Relaxed surfaces of PbTiSnO6 (Pca21)

Miller indices refer to the conventional cell with roughly a = 5.7 Å, b = 14.3 Å, c = 5.2 Å. A slab's termination, or an adsorbate's site, needn't be the most stable one. Unless it was free, the lattice is the bulk crystal's, which may come from another functional.

A (010) slab (24 O, 4 Pb, 4 Sn and 4 Ti atoms), relaxed in r2SCAN+rVV10:
36
Lattice="5.1711 0 0 0 5.7142 0 0 0 28.7904" pbc="T T F"
O 0.538 3.799 7.34
O 3.124 4.772 7.34
Ti 4.243 3.663 8.352
Ti 1.657 4.908 8.352
O 2.131 0.748 9.456
O 4.716 2.109 9.456
O 2.432 3.677 9.451
O 5.017 4.894 9.451
Pb 3.832 0.423 10.702
Pb 1.246 2.434 10.702
O 0.358 0.848 11.915
O 2.944 2.009 11.915
O 0.259 3.745 12.078
O 2.845 4.826 12.078
Sn 3.779 3.324 13.203
Sn 1.194 5.247 13.203
O 2.073 3.671 14.293
O 4.658 4.9 14.293
O 2.073 0.814 14.497
O 4.658 2.043 14.497
Sn 3.779 0.467 15.588
Sn 1.194 2.39 15.588
O 0.259 0.888 16.712
O 2.845 1.969 16.712
O 0.358 3.705 16.876
O 2.944 4.867 16.876
Pb 3.832 3.28 18.088
Pb 1.246 5.291 18.088
O 2.432 0.82 19.34
O 5.017 2.037 19.34
O 2.131 3.605 19.335
O 4.716 4.967 19.335
Ti 4.243 0.806 20.439
Ti 1.657 2.051 20.439
O 0.538 0.942 21.45
O 3.124 1.915 21.45

A (110) slab (48 O, 8 Pb, 8 Sn and 8 Ti atoms), relaxed in r2SCAN+rVV10:
72
Lattice="5.1711 0 0 0 15.3912 0 0 0 25.1116" pbc="T T F"
O 2.797 8.267 7.231
O 5.007 0.825 7.441
O 2.011 11.1 8.038
O 2.852 13.902 8.077
O 0.586 3.418 8.192
Sn 3.522 9.882 8.216
O 4.982 6.124 8.311
Ti 4.365 2.253 8.44
Pb 1.396 15.267 8.382
Pb 1.397 7.43 8.491
O 2.547 1.615 8.792
O 0.116 9.117 8.753
O 4.518 11.551 9.079
O 3.29 3.936 9.246
Ti 1.604 3.166 9.704
Ti 4.253 5.473 9.842
Sn 1.073 10.725 9.792
Sn 3.619 13.207 9.812
O 0.144 14.353 9.848
O 2.614 6.52 9.941
O 5.134 1.821 10.008
O 2.643 9.293 9.962
O 0.714 4.627 10.574
O 1.963 12.326 10.652
O 2.689 14.844 10.788
O 5.17 6.994 10.854
O 2.191 2.392 11.464
O 0.28 9.988 11.511
Pb 3.827 1.106 11.631
Pb 3.89 8.551 11.607
Ti 1.551 6.048 11.715
O 4.501 12.814 11.734
Sn 1.068 13.905 11.693
O 3.288 5.171 11.88
O 2.142 7.71 12.409
O 0.345 0.226 12.466
O 2.931 10.382 12.645
O 4.728 2.897 12.702
O 0.702 5.436 13.232
Ti 4.136 4.559 13.397
Sn 3.653 12.094 13.418
O 1.915 13.185 13.378
Pb 1.304 2.056 13.505
Pb 1.241 9.502 13.481
O 2.865 0.62 13.6
O 4.776 8.215 13.647
O 2.584 3.613 14.258
O 0.104 11.154 14.323
O 3.3 5.981 14.537
O 4.549 13.673 14.46
O 0.057 1.314 15.15
O 2.549 8.787 15.104
O 0.028 4.087 15.17
Ti 1.668 5.134 15.27
O 2.73 11.646 15.264
Sn 1.033 12.792 15.299
Sn 3.658 15.273 15.32
Ti 4.19 7.441 15.408
O 0.705 6.672 15.866
O 1.932 14.448 16.033
O 5.132 8.992 16.32
O 2.701 1.49 16.358
Pb 3.983 3.177 16.621
Ti 1.78 8.354 16.671
Pb 3.982 10.731 16.73
O 2.396 4.483 16.8
Sn 0.936 0.725 16.896
O 3.171 7.189 16.92
O 0.266 12.097 17.035
O 4.597 14.898 17.074
O 2.421 9.782 17.671
O 0.212 2.34 17.881

A (131) slab (96 O, 16 Pb, 16 Sn and 16 Ti atoms), relaxed in r2SCAN+rVV10 with the first 56 atoms held:
144
Lattice="7.7067 0 0 2.7027 18.3452 0 0 0 26.4841" pbc="T T F"
O 7.474 9.862 11.156
O 1.628 0.404 11.469
Sn 3.085 1.844 11.491
Sn 0.966 4.911 11.499
Ti 2.142 13.916 11.509
Pb 7.921 16.952 11.529
O 5.042 6.481 11.597
Pb 6.569 7.969 11.682
Ti 4.26 11.042 11.656
O 1.312 2.952 11.838
O 8.54 12.439 11.793
O 4.711 9.243 11.924
Pb 4.564 16.671 11.879
Sn 7.592 1.473 11.952
Sn 5.474 4.54 11.96
Pb 3.212 7.688 12.032
Ti 6.73 13.499 12.027
O 8.098 14.885 11.971
Ti 8.849 10.625 12.174
O 9.559 17.969 12.438
O 2.501 5.736 12.522
O 5.719 11.854 12.52
O 6.073 2.618 12.623
O 5.355 14.658 12.555
O 7.216 5.24 12.9
O 1.562 8.735 12.857
O 6.394 17.353 12.965
O 2.952 11.08 13.16
O 2.592 14.039 13.324
O 3.43 1.931 13.477
O 6.747 7.98 13.796
O 4.738 4.46 13.87
O 7.837 10.495 13.887
O 3.852 16.608 13.89
O 0.484 1.235 13.971
O 7.151 13.236 14.019
O 4.004 7.457 14.142
Sn 5.203 2.507 14.486
Ti 6.379 11.512 14.496
Pb 4.451 14.548 14.516
O 8.567 16.345 14.455
Sn 10.024 17.785 14.478
O 1.573 4.077 14.584
Ti 8.497 8.638 14.643
Pb 3.1 5.565 14.669
O 5.549 0.548 14.825
O 5.071 10.035 14.78
Sn 2.004 2.136 14.947
O 1.241 6.839 14.911
Pb 8.8 14.267 14.866
Sn 6.825 17.414 14.939
Pb 7.449 5.284 15.018
Ti 3.26 11.095 15.014
O 4.628 12.481 14.958
Ti 5.379 8.221 15.161
O 6.089 15.565 15.425
O 6.773 0.51 7.365
O 2.711 6.688 7.536
O 0.474 3.15 7.804
O 7.378 6.005 7.897
O 4.096 9.316 7.85
O 5.929 12.665 7.908
O 6.891 15.136 8.017
O 6.322 17.946 7.999
O 3.151 12.159 8.106
O 5.071 2.923 8.293
O 8.483 8.894 8.408
Pb 0.78 1.149 8.47
Sn 6.683 4.261 8.496
Sn 4.287 7.413 8.533
Ti 5.621 16.393 8.573
O 4.829 5.42 8.738
Pb 2.4 10.29 8.675
O 8.164 11.589 8.686
Ti 7.381 13.529 8.702
O 4.153 14.836 8.687
O 3.806 17.28 8.691
Pb 5.278 0.693 8.777
Sn 1.186 6.89 8.815
Sn 3.445 3.939 9.037
Ti 4.466 12.939 9.001
Pb 6.692 10.134 9.065
Ti 2.524 15.807 9.223
O 2.624 2.065 9.348
O 5.976 8.156 9.448
O 9.178 14.269 9.439
O 1.872 5.002 9.648
O 8.815 17.02 9.574
O 5.002 11.143 9.902
O 7.083 1.452 10.029
O 2.883 7.723 9.96
O 6.373 13.516 10.226
O 6.013 16.417 10.368
O 6.893 4.323 10.503
O 4.567 0.652 10.824
O 8.174 6.848 10.808
O 2.489 10.407 10.818
O 3.546 12.921 10.902
O 3.976 3.628 10.988
O 2.904 15.678 11.03
O 6.729 3.304 15.507
O 2.31 9.409 15.531
O 1.931 12.228 15.621
O 2.619 0.195 15.666
O 5.842 6.355 15.842
O 3.765 2.799 15.899
O 2.929 14.936 15.943
O 7.23 8.75 16.1
O 6.9 11.657 16.249
O 2.738 17.831 16.423
O 3.429 5.513 16.708
O 1.301 2.076 16.871
O 4.407 8.119 16.882
O 8.079 14.254 16.901
O 7.434 17.158 17.065
O 8.257 5.021 17.182
O 3.747 10.817 17.151
Ti 2.816 9.057 17.289
Sn 6.48 15.354 17.403
Sn 1.774 0.127 17.606
Pb 7.312 3.153 17.586
O 5.045 13.941 17.648
Pb 8.738 12.2 17.702
O 5.833 1.614 17.842
Ti 5.174 6.299 17.781
O 1.688 7.671 17.859
Ti 7.472 8.731 17.941
Pb 5.481 11.742 17.869
Sn 3.209 14.969 17.938
Pb 3.905 2.798 18.045
O 4.805 16.435 18.006
Sn 9.128 17.955 17.959
O 5.507 4.337 18.126
Ti 2.283 5.731 18.094
O 9.01 10.082 18.063
O 6.616 7.143 18.448
O 6.254 9.833 18.53
O 3.291 0.917 18.64
O 2.637 13.185 18.608
O 9.491 16.116 18.681
O 0.288 0.412 18.911
O 2.404 4.058 18.852
O 3.796 6.411 18.963
O 7.064 12.562 18.952

A (100) slab (48 O, 8 Pb, 8 Sn and 8 Ti atoms), relaxed in r2SCAN+rVV10:
72
Lattice="5.1711 0 0 0 14.2912 0 0 0 25.126" pbc="T T F"
O 2.657 4.771 7.252
O 2.848 9.532 7.305
O 0.011 2.164 7.387
O 4.946 7.07 7.404
O 4.942 12.092 7.512
O 2.894 0.037 7.63
Sn 1.256 5.923 8.035
Pb 1.381 10.83 8.006
Ti 1.351 1.102 8.066
Pb 3.868 3.475 8.499
Sn 3.871 8.315 8.619
Ti 3.968 13.23 8.663
O 2.185 2.309 9.128
O 2.213 7.248 9.133
O 0.469 14.238 9.107
O 0.314 4.64 9.192
O 0.278 9.47 9.172
O 2.473 12.145 9.212
O 2.925 4.695 10.226
O 2.89 9.471 10.17
O 5.024 12.153 10.232
O 4.741 7.252 10.292
O 4.71 2.323 10.381
O 3.136 14.186 10.438
Sn 1.254 8.366 10.697
Ti 1.41 13.188 10.702
Pb 1.306 3.451 10.878
Pb 3.914 10.834 11.441
Sn 3.797 5.973 11.546
Ti 4.016 1.067 11.584
O 0.574 0.092 11.858
O 2.121 11.966 11.899
O 2.099 7.046 11.96
O 0.417 9.628 12.018
O 2.45 2.129 12.062
O 0.241 4.833 12.082
O 2.827 4.833 13.044
O 5.036 2.129 13.064
O 3.003 9.628 13.108
O 4.685 7.046 13.166
O 4.707 11.966 13.227
O 3.16 0.092 13.268
Ti 1.43 1.067 13.542
Sn 1.212 5.973 13.58
Pb 1.329 10.834 13.685
Pb 3.891 3.451 14.248
Sn 3.839 8.366 14.429
Ti 3.996 13.188 14.424
O 2.124 2.323 14.745
O 0.551 14.186 14.688
O 2.155 7.252 14.834
O 0.34 4.695 14.9
O 2.438 12.153 14.895
O 0.304 9.471 14.956
O 2.899 4.64 15.934
O 5.059 12.145 15.914
O 4.77 2.309 15.998
O 4.798 7.248 15.993
O 2.863 9.47 15.954
O 3.055 14.238 16.019
Sn 1.285 8.315 16.507
Ti 1.382 13.23 16.463
Pb 1.282 3.475 16.627
Ti 3.936 1.102 17.06
Sn 3.842 5.923 17.092
Pb 3.966 10.83 17.12
O 0.308 0.037 17.496
O 2.356 12.092 17.614
O 2.596 2.164 17.739
O 2.36 7.07 17.722
O 0.262 9.532 17.821
O 0.072 4.771 17.874

A (010) slab (48 O, 8 Pb, 8 Sn and 8 Ti atoms), relaxed in r2SCAN+rVV10 with the first 40 atoms held:
72
Lattice="5.1711 0 0 0 5.7142 0 0 0 43.0816" pbc="T T F"
O 2.104 3.674 14.279
O 4.69 4.897 14.279
O 2.104 0.817 14.511
O 4.69 2.04 14.511
Sn 3.815 0.441 15.593
Sn 1.23 2.416 15.593
O 0.278 0.927 16.728
O 2.864 1.93 16.728
O 0.408 3.742 16.877
O 2.993 4.83 16.877
Pb 3.911 3.192 18.09
Pb 1.325 5.38 18.09
O 2.12 3.592 19.234
O 4.706 4.979 19.234
O 2.422 0.898 19.424
O 5.008 1.959 19.424
Ti 4.017 0.496 20.467
Ti 1.431 2.362 20.467
O 0.574 0.696 21.44
O 3.16 2.162 21.44
O 0.574 3.553 21.641
O 3.16 5.019 21.641
Ti 4.017 3.353 22.614
Ti 1.431 5.219 22.614
O 2.422 3.755 23.658
O 5.008 4.817 23.658
O 2.12 0.735 23.848
O 4.706 2.122 23.848
Pb 3.911 0.335 24.992
Pb 1.325 2.523 24.992
O 0.408 0.885 26.204
O 2.993 1.972 26.204
O 0.278 3.784 26.354
O 2.864 4.787 26.354
Sn 3.815 3.298 27.489
Sn 1.23 5.273 27.489
O 2.104 3.674 28.57
O 4.69 4.897 28.57
O 2.104 0.817 28.803
O 4.69 2.04 28.803
O 0.573 3.8 7.338
O 3.158 4.771 7.338
Ti 4.278 3.662 8.35
Ti 1.693 4.909 8.35
O 2.467 3.677 9.449
O 5.053 4.894 9.449
O 2.164 0.748 9.453
O 4.749 2.109 9.453
Pb 3.866 0.42 10.7
Pb 1.28 2.437 10.7
O 0.392 0.853 11.914
O 2.977 2.004 11.914
O 0.295 3.748 12.075
O 2.88 4.823 12.075
Sn 3.818 3.315 13.2
Sn 1.233 5.256 13.2
Sn 3.818 0.458 29.881
Sn 1.233 2.399 29.881
O 0.295 0.891 31.007
O 2.88 1.966 31.007
O 0.392 3.71 31.168
O 2.977 4.861 31.168
Pb 3.866 3.277 32.382
Pb 1.28 5.294 32.382
O 2.467 0.82 33.633
O 5.053 2.037 33.633
O 2.164 3.605 33.628
O 4.749 4.966 33.628
Ti 4.278 0.805 34.732
Ti 1.693 2.052 34.732
O 0.573 0.943 35.743
O 3.158 1.914 35.743

A (131) slab (144 O, 24 Pb, 24 Sn and 24 Ti atoms), relaxed in r2SCAN+rVV10 with the first 74 atoms held:
216
Lattice="7.7067 0 0 2.7027 18.3452 0 0 0 32.4579" pbc="T T F"
O 2.952 11.08 13.16
O 2.592 14.039 13.324
O 3.43 1.931 13.477
O 6.747 7.98 13.796
O 4.738 4.46 13.87
O 7.837 10.495 13.887
O 3.852 16.608 13.89
O 0.484 1.235 13.971
O 7.151 13.236 14.019
O 4.004 7.457 14.142
Sn 5.203 2.507 14.486
Ti 6.379 11.512 14.496
Pb 4.451 14.548 14.516
O 8.567 16.345 14.455
Sn 10.024 17.785 14.478
O 1.573 4.077 14.584
Ti 8.497 8.638 14.643
Pb 3.1 5.565 14.669
O 5.549 0.548 14.825
O 5.071 10.035 14.78
Sn 2.004 2.136 14.947
O 1.241 6.839 14.911
Pb 8.8 14.267 14.866
Sn 6.825 17.414 14.939
Pb 7.449 5.284 15.018
Ti 3.26 11.095 15.014
O 4.628 12.481 14.958
Ti 5.379 8.221 15.161
O 6.089 15.565 15.425
O 6.738 3.332 15.509
O 2.249 9.45 15.507
O 1.885 12.254 15.542
O 2.603 0.214 15.61
O 5.799 6.331 15.844
O 3.746 2.836 15.887
O 2.924 14.949 15.952
O 7.189 8.676 16.147
O 6.829 11.635 16.311
O 2.663 17.872 16.464
O 3.277 5.576 16.783
O 1.268 2.056 16.856
O 4.367 8.091 16.874
O 8.089 14.204 16.877
O 3.681 10.832 17.006
O 7.424 17.176 16.958
O 8.241 5.053 17.129
O 5.098 13.941 17.442
Sn 1.734 0.103 17.472
Ti 2.909 9.108 17.483
Pb 8.688 12.144 17.503
Sn 6.555 15.381 17.465
O 5.809 1.673 17.571
Ti 5.027 6.234 17.63
Pb 7.336 3.161 17.656
O 1.601 7.631 17.767
O 4.782 16.489 17.812
O 5.478 4.435 17.898
O 8.865 10.077 17.944
Pb 5.331 11.863 17.853
Sn 3.355 15.01 17.925
Sn 8.943 18.077 17.933
Pb 3.979 2.879 18.005
Ti 7.497 8.691 18.001
Ti 1.909 5.817 18.148
O 2.619 13.161 18.412
O 3.268 0.928 18.496
O 6.486 7.045 18.494
O 6.122 9.85 18.529
O 9.542 16.155 18.597
O 2.33 3.927 18.831
O 0.276 0.432 18.874
O 7.161 12.545 18.939
O 3.719 6.272 19.134
O 3.359 9.231 19.298
O 6.814 0.499 7.351
O 2.757 6.7 7.505
O 0.505 3.132 7.803
O 4.135 9.323 7.848
O 7.422 5.987 7.87
O 5.975 12.633 7.941
O 6.343 17.929 8
O 3.191 12.157 8.111
O 6.928 15.116 8.068
O 5.106 2.915 8.276
O 8.514 8.893 8.368
Pb 0.81 1.132 8.473
Sn 6.718 4.251 8.484
Sn 4.324 7.412 8.521
Ti 5.648 16.377 8.6
Pb 5.305 0.682 8.746
O 4.87 5.416 8.709
Pb 2.425 10.288 8.653
O 8.206 11.58 8.703
O 4.195 14.82 8.695
O 3.836 17.264 8.716
Sn 1.225 6.892 8.772
Ti 7.416 13.518 8.767
Sn 3.497 3.938 9.039
Pb 6.708 10.137 9.032
Ti 4.507 12.93 9.015
O 2.66 2.067 9.33
Ti 2.592 15.792 9.298
O 6.021 8.145 9.411
O 9.211 14.232 9.514
O 1.916 5.006 9.618
O 8.858 17.01 9.555
O 2.912 7.719 9.943
O 5.028 11.125 9.912
O 7.097 1.458 10.017
O 6.381 13.499 10.267
O 6.031 16.43 10.392
O 6.924 4.324 10.498
O 4.597 0.659 10.8
O 8.211 6.851 10.768
O 2.504 10.38 10.812
O 3.565 12.874 10.909
O 4.029 3.623 10.987
O 7.497 9.839 11.112
O 2.972 15.653 11.069
O 1.628 0.412 11.416
Sn 3.096 1.837 11.45
Sn 0.993 4.934 11.457
O 5.061 6.473 11.545
Ti 2.103 13.801 11.496
Pb 7.954 16.972 11.488
Pb 6.607 7.946 11.647
Ti 4.272 11.043 11.647
O 1.35 2.962 11.812
O 8.527 12.42 11.783
Sn 7.599 1.493 11.939
O 4.746 9.23 11.909
Sn 5.526 4.551 11.982
Pb 3.23 7.695 12.023
O 8.1 14.896 11.975
Pb 4.618 16.725 11.952
Ti 6.728 13.522 12.097
Ti 8.881 10.573 12.159
O 9.574 17.979 12.439
O 2.514 5.742 12.512
O 5.716 11.864 12.546
O 6.092 2.632 12.646
O 5.359 14.697 12.585
O 7.253 5.272 12.892
O 1.551 8.72 12.854
O 6.441 17.402 12.958
O 6.886 15.43 19.458
O 7.518 3.174 19.754
O 0.922 5.688 19.85
O 8.195 17.973 19.826
O 4.608 11.792 19.851
O 7.915 8.436 19.998
O 3.96 14.757 19.951
O 4.757 2.654 20.102
Pb 5.18 9.741 20.443
Sn 8.645 16.026 20.442
Ti 1.467 3.785 20.537
Ti 7.169 6.678 20.513
O 9.308 11.521 20.491
Sn 3.078 12.963 20.455
Pb 3.862 0.741 20.576
O 5.039 17.585 20.566
O 5.829 5.241 20.781
O 2.024 2.035 20.89
Pb 1.85 9.413 20.881
Sn 7.581 12.62 20.938
O 9.021 14.077 20.851
Pb 0.521 0.46 21.034
Ti 4.052 6.368 20.991
O 5.408 7.699 20.961
Sn 5.475 15.632 20.96
Ti 6.097 3.389 21.196
O 6.777 10.783 21.411
O 3.023 4.639 21.476
O 10.167 16.829 21.479
O 2.686 7.443 21.621
O 6.069 13.72 21.673
O 6.589 1.537 21.798
O 3.686 10.11 21.924
O 7.228 16.314 21.882
O 7.953 3.922 22.063
O 7.667 6.84 22.25
O 3.491 13.016 22.409
O 4.169 0.71 22.638
O 5.139 3.308 22.838
O 8.803 9.43 22.906
O 4.749 15.601 22.873
O 4.492 6.018 23.107
O 8.165 12.346 23.065
O 1.279 0.196 23.156
Ti 3.511 4.279 23.195
Sn 7.205 10.542 23.371
Sn 5.214 13.648 23.614
Pb 3.036 16.663 23.56
Ti 5.909 1.465 23.742
Pb 1.773 7.391 23.719
O 5.793 9.117 23.665
O 2.416 2.857 23.791
O 9.266 15.137 23.84
Ti 8.21 3.899 23.898
Pb 6.224 6.917 23.873
Sn 3.959 10.148 23.919
Sn 2.162 13.129 23.939
Ti 3.028 0.932 24.023
O 2.036 5.268 24.034
O 5.543 11.616 24.012
Pb 7.34 16.325 24.03
O 8.947 17.865 24.095
O 7.35 2.314 24.403
O 6.988 5 24.494
O 3.385 8.366 24.605
O 6.728 14.447 24.641
O 2.536 11.293 24.66
O 5.844 17.603 24.799
O 4.532 1.594 24.914
O 3.719 13.942 24.903
O 7.804 7.714 24.97

A (110) slab (72 O, 12 Pb, 12 Sn and 12 Ti atoms), relaxed in r2SCAN+rVV10 with the first 52 atoms held:
108
Lattice="5.1711 0 0 0 15.3912 0 0 0 30.4174" pbc="T T F"
Pb 3.911 8.632 11.585
O 0.408 9.962 11.646
Ti 1.431 6.117 11.697
Sn 1.23 13.947 11.702
O 4.69 12.804 11.754
O 3.16 5.139 11.873
O 2.12 7.719 12.382
O 0.408 0.241 12.456
O 4.706 2.889 12.73
O 2.993 10.366 12.656
O 0.574 5.469 13.239
Ti 4.017 4.491 13.415
Sn 3.815 12.051 13.41
O 2.104 13.195 13.357
O 2.993 0.645 13.466
Pb 1.325 1.975 13.526
Pb 1.325 9.445 13.617
O 4.706 8.233 13.669
O 2.422 3.671 14.175
O 0.278 11.178 14.283
O 4.69 13.649 14.493
O 3.16 6.013 14.6
Ti 1.431 5.184 15.147
O 0.278 1.179 15.204
O 5.008 4.065 15.161
O 2.864 11.55 15.214
Sn 1.23 12.785 15.244
Sn 3.815 15.335 15.174
Ti 4.017 7.545 15.27
O 2.422 8.664 15.256
O 0.574 6.716 15.817
O 2.104 14.471 15.924
O 2.864 1.551 16.135
O 5.008 9.058 16.242
O 2.12 4.495 16.748
Pb 3.911 3.284 16.801
Pb 3.911 10.754 16.891
Sn 1.23 0.678 17.008
Ti 1.431 8.238 17.003
O 0.408 12.084 16.952
O 4.69 14.925 17.06
O 3.16 7.26 17.179
O 2.12 9.84 17.688
O 0.408 2.363 17.762
O 4.706 5.01 18.035
O 2.993 12.488 17.962
O 0.574 7.59 18.545
Ti 4.017 6.612 18.72
Sn 3.815 14.173 18.716
O 2.104 15.316 18.663
O 2.993 2.766 18.772
Pb 1.325 4.096 18.832
O 2.813 8.286 7.234
O 5.073 0.808 7.423
O 2.04 11.095 8.091
O 2.964 13.902 8.085
O 0.598 3.431 8.157
Sn 3.56 9.89 8.242
O 4.915 6.156 8.329
Ti 4.405 2.251 8.373
Pb 1.369 7.419 8.424
Pb 1.49 15.264 8.355
O 2.582 1.638 8.755
O 0.136 9.113 8.84
O 4.587 11.535 9.135
O 3.282 3.944 9.226
Ti 1.598 3.198 9.714
Sn 3.745 13.226 9.832
Ti 4.169 5.482 9.865
O 2.517 6.523 9.929
Sn 1.137 10.736 9.887
O 0.276 14.358 9.851
O 0.001 1.831 9.959
O 2.678 9.302 9.973
O 0.64 4.63 10.557
O 2.094 12.341 10.673
O 2.821 14.865 10.769
O 5.069 7 10.884
O 2.176 2.39 11.427
Pb 3.891 1.177 11.556
Pb 1.305 11.552 18.861
O 4.762 10.339 18.99
O 2.483 5.729 19.533
O 0.236 13.255 19.648
O 4.68 0.388 19.744
O 3.226 8.099 19.861
O 0.093 3.427 20.444
Sn 3.722 1.993 20.531
O 5.103 6.206 20.488
O 2.587 10.897 20.459
Ti 1.584 7.246 20.552
O 2.862 13.763 20.566
Sn 1.159 14.894 20.586
Ti 4.184 9.53 20.703
O 0.697 8.785 21.191
O 2.001 1.194 21.282
O 2.722 3.615 21.578
O 5.168 11.091 21.663
Pb 3.955 5.31 21.993
Ti 1.819 10.478 22.044
O 2.329 6.573 22.089
Pb 4.075 12.856 22.063
Sn 0.975 2.839 22.176
O 4.626 1.634 22.326
O 3.183 9.298 22.26
O 0.379 14.218 22.332
O 2.487 11.921 22.994
O 0.227 4.443 23.184

A (100) slab (72 O, 12 Pb, 12 Sn and 12 Ti atoms), relaxed in r2SCAN+rVV10 with the first 52 atoms held:
108
Lattice="5.1711 0 0 0 14.2912 0 0 0 30.8403" pbc="T T F"
Ti 4.017 1.074 11.63
Sn 3.815 5.948 11.575
O 0.574 0.1 11.83
O 2.12 11.984 11.87
O 2.422 2.117 12.032
O 2.104 7.029 11.951
O 0.408 9.628 12.019
O 0.278 4.813 12.062
O 5.008 2.117 13.094
O 2.864 4.813 13.064
O 2.993 9.628 13.107
O 4.69 7.029 13.175
O 3.16 0.1 13.296
O 4.706 11.984 13.256
Ti 1.431 1.074 13.496
Sn 1.23 5.948 13.551
Pb 1.325 10.84 13.657
Pb 3.911 3.451 14.326
Sn 3.815 8.343 14.432
Ti 4.017 13.218 14.487
O 2.12 2.307 14.727
O 0.574 14.191 14.687
O 2.104 7.262 14.808
O 0.408 4.664 14.876
O 0.278 9.478 14.919
O 2.422 12.174 14.889
O 2.864 9.478 15.921
O 2.993 4.664 15.964
O 4.69 7.262 16.032
O 5.008 12.174 15.951
O 4.706 2.307 16.113
O 3.16 14.191 16.153
Sn 1.23 8.343 16.408
Ti 1.431 13.218 16.353
Pb 1.325 3.451 16.514
Pb 3.911 10.84 17.183
Ti 4.017 1.074 17.344
Sn 3.815 5.948 17.29
O 0.574 0.1 17.544
O 2.12 11.984 17.584
O 2.422 2.117 17.746
O 2.104 7.029 17.665
O 0.408 9.628 17.733
O 0.278 4.813 17.776
O 5.008 2.117 18.808
O 2.864 4.813 18.778
O 2.993 9.628 18.821
O 4.69 7.029 18.889
O 3.16 0.1 19.01
O 4.706 11.984 18.97
Ti 1.431 1.074 19.21
Sn 1.23 5.948 19.265
O 2.665 4.777 7.247
O 2.85 9.528 7.315
O 0.008 2.167 7.372
O 4.946 7.077 7.408
O 4.944 12.09 7.514
O 2.902 0.04 7.617
Ti 1.355 1.099 8.037
Sn 1.262 5.93 8.021
Pb 1.378 10.822 8.006
Pb 3.873 3.473 8.493
Sn 3.872 8.312 8.636
Ti 3.971 13.234 8.663
O 2.188 2.304 9.102
O 2.21 7.249 9.135
O 0.48 14.242 9.087
O 0.322 4.639 9.173
O 0.277 9.468 9.182
O 2.473 12.153 9.197
O 2.943 4.689 10.228
O 2.888 9.473 10.181
O 5.024 12.158 10.228
O 4.739 7.245 10.309
O 4.703 2.322 10.396
O 3.151 14.191 10.445
Sn 1.254 8.361 10.702
Ti 1.421 13.202 10.671
Pb 1.312 3.445 10.833
Pb 3.915 10.847 11.447
Pb 1.33 10.847 19.393
Pb 3.897 3.445 20.008
Sn 3.84 8.361 20.138
Ti 4.006 13.202 20.169
O 2.118 2.322 20.444
O 0.566 14.191 20.395
O 2.153 7.245 20.531
O 0.358 4.689 20.612
O 2.438 12.158 20.612
O 0.302 9.473 20.659
O 5.058 12.153 21.643
O 4.774 2.304 21.738
O 2.908 4.639 21.667
O 4.795 7.249 21.706
O 2.863 9.468 21.658
O 3.066 14.242 21.753
Sn 1.286 8.312 22.205
Ti 1.386 13.234 22.177
Pb 1.288 3.473 22.348
Ti 3.941 1.099 22.803
Sn 3.847 5.93 22.819
Pb 3.964 10.822 22.834
O 0.317 0.04 23.223
O 2.358 12.09 23.326
O 2.361 7.077 23.433
O 2.594 2.167 23.468
O 0.265 9.528 23.526
O 0.08 4.777 23.593
